Relaxed structures: Pd(001) on CaMoO4(001) (scheelite structure)

The metal film is strained to fit the substrate, and the learned potential PET-MAD placed it. DFT then relaxed the substrate's upper half and the film's two nearest planes, with the rest of the film rigid.

The substrate's slab alone (16 Ca, 16 Mo and 64 O atoms), relaxed in r2SCAN+rVV10:
96
Lattice="10.404 0 0 0 10.404 0 0 0 28.9763" pbc="T T F"
O 4.338 1.443 5.5
O 9.54 1.443 5.5
O 0.867 3.76 5.501
O 6.069 3.76 5.501
O 4.338 6.645 5.5
O 9.54 6.645 5.5
O 0.867 8.961 5.501
O 6.069 8.961 5.501
Ca 2.603 0 6.517
Ca 7.804 0 6.517
Mo 0.002 2.601 6.484
Mo 5.204 2.601 6.484
Ca 2.603 5.202 6.517
Ca 7.804 5.202 6.517
Mo 0.002 7.803 6.484
Mo 5.204 7.803 6.484
O 1.293 1.712 7.385
O 6.495 1.712 7.385
O 3.912 3.489 7.385
O 9.114 3.489 7.385
O 1.293 6.915 7.385
O 6.495 6.915 7.385
O 3.912 8.691 7.385
O 9.114 8.691 7.385
O 3.952 0.84 8.303
O 9.154 0.84 8.303
O 1.252 4.361 8.304
O 6.454 4.361 8.304
O 3.952 6.042 8.303
O 9.154 6.042 8.303
O 1.252 9.563 8.304
O 6.454 9.563 8.304
Ca 2.602 2.601 9.239
Ca 7.804 2.601 9.239
Ca 2.602 7.803 9.239
Ca 7.804 7.803 9.239
Mo 0.001 0 9.254
Mo 5.203 0 9.254
Mo 0.001 5.202 9.254
Mo 5.203 5.202 9.254
O 0.794 1.262 10.218
O 5.996 1.262 10.218
O 4.408 3.94 10.218
O 9.61 3.94 10.218
O 0.794 6.464 10.218
O 5.996 6.464 10.218
O 4.408 9.142 10.218
O 9.61 9.142 10.218
O 3.402 1.24 11.126
O 8.604 1.24 11.126
O 1.799 3.962 11.125
O 7.001 3.962 11.125
O 3.402 6.443 11.126
O 8.604 6.443 11.126
O 1.799 9.164 11.125
O 7.001 9.164 11.125
Mo 2.602 0 12.104
Mo 7.803 0 12.104
Ca 0.001 2.601 12.098
Ca 5.203 2.601 12.098
Mo 2.602 5.202 12.104
Mo 7.803 5.202 12.104
Ca 0.001 7.803 12.098
Ca 5.203 7.803 12.098
O 1.35 0.854 13.045
O 6.552 0.854 13.045
O 3.854 4.348 13.044
O 9.056 4.348 13.044
O 1.35 6.056 13.045
O 6.552 6.056 13.045
O 3.854 9.55 13.044
O 9.056 9.55 13.044
O 3.889 1.703 13.953
O 9.091 1.703 13.953
O 1.316 3.499 13.952
O 6.518 3.499 13.952
O 3.889 6.905 13.953
O 9.091 6.905 13.953
O 1.316 8.701 13.952
O 6.518 8.701 13.952
Ca 0.001 0 14.825
Ca 5.203 0 14.825
Ca 0.001 5.202 14.825
Ca 5.203 5.202 14.825
Mo 2.602 2.601 14.852
Mo 7.804 2.601 14.852
Mo 2.602 7.803 14.852
Mo 7.804 7.803 14.852
O 1.731 1.451 15.838
O 6.933 1.451 15.838
O 3.472 3.753 15.838
O 8.674 3.753 15.838
O 1.731 6.653 15.838
O 6.933 6.653 15.838
O 3.472 8.955 15.838
O 8.674 8.955 15.838

The strained film alone (52 Pd atoms), relaxed in r2SCAN+rVV10:
52
Lattice="10.404 0 0 0 10.404 0 0 0 28.9763" pbc="T T F"
Pd 3.778 0.431 18.381
Pd 7.779 1.231 18.381
Pd 1.377 2.031 18.381
Pd 5.378 2.832 18.381
Pd 9.38 3.632 18.381
Pd 2.977 4.432 18.381
Pd 6.979 5.233 18.381
Pd 0.576 6.033 18.381
Pd 4.578 6.833 18.381
Pd 8.579 7.633 18.381
Pd 2.177 8.434 18.381
Pd 6.178 9.234 18.381
Pd 10.18 10.034 18.381
Pd 1.777 0.031 20.153
Pd 5.779 0.831 20.153
Pd 9.78 1.631 20.153
Pd 3.378 2.432 20.153
Pd 7.379 3.232 20.153
Pd 0.977 4.032 20.153
Pd 4.978 4.832 20.153
Pd 8.98 5.633 20.153
Pd 2.577 6.433 20.153
Pd 6.579 7.233 20.153
Pd 0.177 8.034 20.153
Pd 4.178 8.834 20.153
Pd 8.18 9.634 20.153
Pd 3.778 0.431 21.915
Pd 7.78 1.232 21.915
Pd 1.378 2.032 21.915
Pd 5.379 2.832 21.915
Pd 9.381 3.633 21.915
Pd 2.978 4.433 21.915
Pd 6.98 5.233 21.915
Pd 0.577 6.034 21.915
Pd 4.579 6.834 21.915
Pd 8.58 7.634 21.915
Pd 2.178 8.434 21.915
Pd 6.179 9.235 21.915
Pd 10.181 10.035 21.915
Pd 1.778 0.031 23.861
Pd 5.779 0.832 23.861
Pd 9.781 1.632 23.861
Pd 3.378 2.432 23.861
Pd 7.38 3.232 23.861
Pd 0.977 4.033 23.861
Pd 4.979 4.833 23.861
Pd 8.981 5.633 23.861
Pd 2.578 6.434 23.861
Pd 6.58 7.234 23.861
Pd 0.177 8.034 23.861
Pd 4.179 8.835 23.861
Pd 8.18 9.635 23.861
